Relaxed surfaces of Ti5Mn7Sn4 (P-43m)

Miller indices refer to the conventional cell with roughly a = 6.4 Å. A slab's termination, or an adsorbate's site, needn't be the most stable one. Unless it was free, the lattice is the bulk crystal's, which may come from another functional.

A (110) slab (21 Mn, 12 Sn and 15 Ti atoms, net moment 51.7 μB), relaxed in r2SCAN with the first 16 atoms held:
48
Lattice="6.42 0 0 0 9.0793 0 0 0 26.0806" pbc="T T F"
Ti 0 0 11.89
Mn 3.21 0 11.89
Sn 1.627 2.301 11.89
Ti 4.811 2.276 11.89
Mn 0 4.54 11.89
Mn 3.21 4.54 11.89
Sn 1.627 6.778 11.89
Ti 4.811 6.803 11.89
Sn 4.793 4.54 14.128
Ti 1.609 0 14.165
Sn 4.793 0 14.191
Mn 0 2.27 14.159
Mn 3.21 2.27 14.159
Ti 1.609 4.54 14.153
Mn 0 6.809 14.159
Mn 3.21 6.809 14.159
Mn 3.251 0 7.292
Mn 6.35 0 7.287
Sn 1.628 2.268 7.3
Ti 6.391 4.54 7.327
Sn 1.628 6.811 7.3
Ti 4.813 2.293 7.43
Mn 3.26 4.54 7.389
Ti 4.813 6.787 7.43
Ti 1.614 0 9.582
Sn 4.784 0 9.616
Mn 3.224 2.283 9.617
Mn 6.395 2.267 9.611
Ti 1.592 4.54 9.621
Mn 3.224 6.797 9.617
Mn 6.395 6.812 9.611
Sn 4.81 4.54 9.679
Mn 0.009 0 16.45
Sn 1.636 2.237 16.383
Ti 4.799 2.259 16.445
Mn 3.191 4.54 16.424
Sn 1.636 6.842 16.383
Ti 4.799 6.82 16.445
Mn 3.185 0 16.455
Ti 0.01 4.54 16.454
Ti 1.575 0 18.648
Mn 0.018 2.29 18.634
Ti 1.604 4.54 18.644
Mn 0.018 6.789 18.634
Sn 4.822 0 18.75
Mn 3.143 2.242 18.741
Mn 3.143 6.837 18.741
Sn 4.74 4.54 18.782

A (100) slab (14 Mn, 8 Sn and 10 Ti atoms, net moment 34.8 μB), relaxed in r2SCAN with the first 16 atoms held:
32
Lattice="6.42 0 0 0 6.42 0 0 0 25.9308" pbc="T T F"
Sn 1.627 1.627 10.534
Sn 4.793 4.793 10.534
Ti 4.811 1.609 10.552
Ti 1.609 4.811 10.552
Ti 0 0 12.161
Mn 3.21 0 12.161
Mn 0 3.21 12.161
Mn 3.21 3.21 12.161
Ti 1.609 1.609 13.77
Sn 4.793 1.627 13.788
Sn 1.627 4.793 13.788
Ti 4.811 4.811 13.77
Mn 0 0 15.371
Mn 3.21 0 15.371
Mn 0 3.21 15.371
Mn 3.21 3.21 15.371
Sn 4.82 1.6 7.312
Sn 1.6 4.82 7.312
Ti 1.49 1.49 7.377
Ti 4.93 4.93 7.377
Mn 3.21 0 8.886
Mn 0 3.21 8.886
Mn 3.21 3.21 8.874
Mn 0 0 8.977
Sn 1.62 1.62 16.948
Sn 4.8 4.8 16.948
Ti 4.834 1.586 17.015
Ti 1.586 4.834 17.015
Ti 0 0 18.635
Mn 3.21 0 18.65
Mn 0 3.21 18.65
Mn 3.21 3.21 18.678

A (210) slab (28 Mn, 16 Sn and 20 Ti atoms, net moment 70.3 μB), relaxed in r2SCAN with the first 24 atoms held:
64
Lattice="6.42 0 0 0 14.3556 0 0 0 26.1769" pbc="T T F"
Ti 1.609 12.204 11.645
Sn 4.793 12.212 11.621
Ti 4.811 5.03 11.653
Sn 1.627 5.054 11.661
Mn 0 0 12.369
Mn 3.21 0 12.369
Mn 0 7.178 12.369
Mn 3.21 7.178 12.369
Sn 4.793 2.143 13.116
Ti 1.609 2.151 13.092
Sn 1.627 9.301 13.077
Ti 4.811 9.325 13.085
Mn 0 4.307 13.804
Mn 3.21 4.307 13.804
Ti 0 11.484 13.804
Mn 3.21 11.484 13.804
Ti 1.609 6.462 14.516
Sn 4.793 6.47 14.492
Ti 4.811 13.643 14.524
Sn 1.627 13.668 14.532
Mn 0 1.436 15.24
Mn 3.21 1.436 15.24
Mn 0 8.613 15.24
Mn 3.21 8.613 15.24
Sn 4.81 13.485 7.338
Ti 1.644 13.472 7.467
Mn 3.177 1.315 7.985
Mn 0 1.316 8.091
Ti 6.411 8.442 8.085
Mn 3.2 8.528 8.117
Sn 4.763 3.62 8.694
Sn 1.588 10.74 8.697
Ti 4.832 10.733 8.726
Ti 1.599 3.557 8.778
Mn 3.094 5.808 9.366
Mn 0.055 5.776 9.459
Mn 0.021 12.919 9.492
Mn 3.152 12.881 9.497
Ti 4.806 0.698 10.218
Ti 1.599 7.918 10.245
Sn 1.644 0.672 10.251
Sn 4.796 7.877 10.293
Ti 0.016 2.873 10.905
Mn 3.194 2.878 10.916
Mn 3.214 10.083 10.895
Mn 6.397 10.07 10.911
Sn 1.63 3.595 15.889
Ti 4.823 3.588 15.924
Ti 1.611 10.786 15.973
Sn 4.778 10.756 15.958
Mn 6.371 12.931 16.622
Mn 3.261 12.957 16.674
Mn 3.29 5.737 16.756
Ti 6.379 5.725 16.799
Ti 4.812 7.958 17.324
Ti 1.614 0.712 17.44
Sn 4.814 0.764 17.425
Sn 1.628 7.951 17.445
Mn 6.416 2.966 18.023
Mn 3.259 3.021 18.052
Mn 3.264 10.209 18.226
Mn 6.364 10.202 18.202
Ti 4.825 12.437 18.703
Sn 1.597 12.375 18.814

A (310) slab (42 Mn, 24 Sn and 30 Ti atoms, net moment 105 μB), relaxed in r2SCAN with the first 48 atoms held:
96
Lattice="6.42 0 0 0 20.3018 0 0 0 27.8909" pbc="T T F"
Mn 0 5.075 11.41
Mn 3.21 5.075 11.41
Sn 1.627 10.179 11.424
Ti 4.811 10.156 11.413
Mn 0 15.226 11.41
Mn 3.21 15.226 11.41
Sn 1.627 20.274 11.396
Ti 4.811 20.297 11.408
Ti 0 2.03 12.425
Mn 3.21 2.03 12.425
Ti 1.609 7.103 12.431
Mn 0 12.181 12.425
Mn 3.21 12.181 12.425
Ti 1.609 17.259 12.42
Sn 4.793 17.271 12.397
Sn 4.793 7.092 12.454
Ti 4.811 4.066 13.443
Mn 0 9.136 13.441
Mn 3.21 9.136 13.441
Sn 1.627 14.183 13.426
Ti 4.811 14.206 13.438
Mn 0 19.287 13.441
Mn 3.21 19.287 13.441
Sn 1.627 4.089 13.455
Sn 4.793 11.18 14.427
Ti 1.609 1.012 14.461
Sn 4.793 1.001 14.484
Mn 0 6.091 14.456
Mn 3.21 6.091 14.456
Ti 1.609 11.169 14.45
Ti 0 16.241 14.456
Mn 3.21 16.241 14.456
Mn 0 3.045 15.471
Mn 3.21 3.045 15.471
Sn 1.627 8.093 15.457
Ti 4.811 8.115 15.468
Mn 0 13.196 15.471
Mn 3.21 13.196 15.471
Sn 1.627 18.3 15.485
Ti 4.811 18.277 15.473
Mn 0 0 16.486
Mn 3.21 0 16.486
Ti 1.609 5.078 16.48
Sn 4.793 5.09 16.458
Ti 0 10.151 16.486
Mn 3.21 10.151 16.486
Ti 1.609 15.224 16.491
Sn 4.793 15.212 16.514
Mn 3.296 17.054 7.395
Mn 6.346 17.056 7.424
Mn 3.207 14.134 8.318
Ti 6.418 14.141 8.321
Sn 4.813 19.277 8.323
Mn 0.061 3.946 8.405
Mn 3.118 3.939 8.393
Ti 1.596 19.103 8.385
Mn 3.072 1.052 9.226
Mn 0.11 1.056 9.305
Sn 1.626 6.114 9.298
Mn 3.205 11.156 9.294
Mn 6.417 11.178 9.343
Ti 4.815 5.972 9.441
Sn 1.617 16.203 9.44
Ti 4.832 16.15 9.415
Mn 3.306 8.183 10.29
Ti 6.363 8.193 10.285
Sn 4.78 3.005 10.367
Ti 1.608 3.065 10.424
Ti 1.588 13.205 10.369
Sn 4.796 13.191 10.447
Mn 0.019 18.264 10.381
Mn 3.177 18.253 10.386
Mn 3.251 7.142 17.469
Mn 6.373 7.14 17.473
Ti 4.811 12.195 17.519
Sn 1.643 12.25 17.467
Mn 3.225 17.296 17.544
Mn 6.406 17.27 17.488
Ti 4.838 1.931 17.577
Sn 1.625 2.017 17.556
Ti 1.581 19.343 18.425
Mn 0.026 14.267 18.514
Mn 3.183 14.278 18.515
Sn 4.826 19.297 18.533
Mn 3.291 4.103 18.568
Ti 6.373 4.12 18.577
Ti 1.605 9.048 18.587
Sn 4.773 9.201 18.616
Ti 4.822 6.292 19.389
Sn 1.642 6.178 19.5
Ti 4.82 16.159 19.507
Sn 1.595 16.345 19.522
Mn 0.088 11.306 19.563
Mn 3.102 11.301 19.66
Ti 1.606 13.567 20.483
Sn 4.822 13.33 20.569
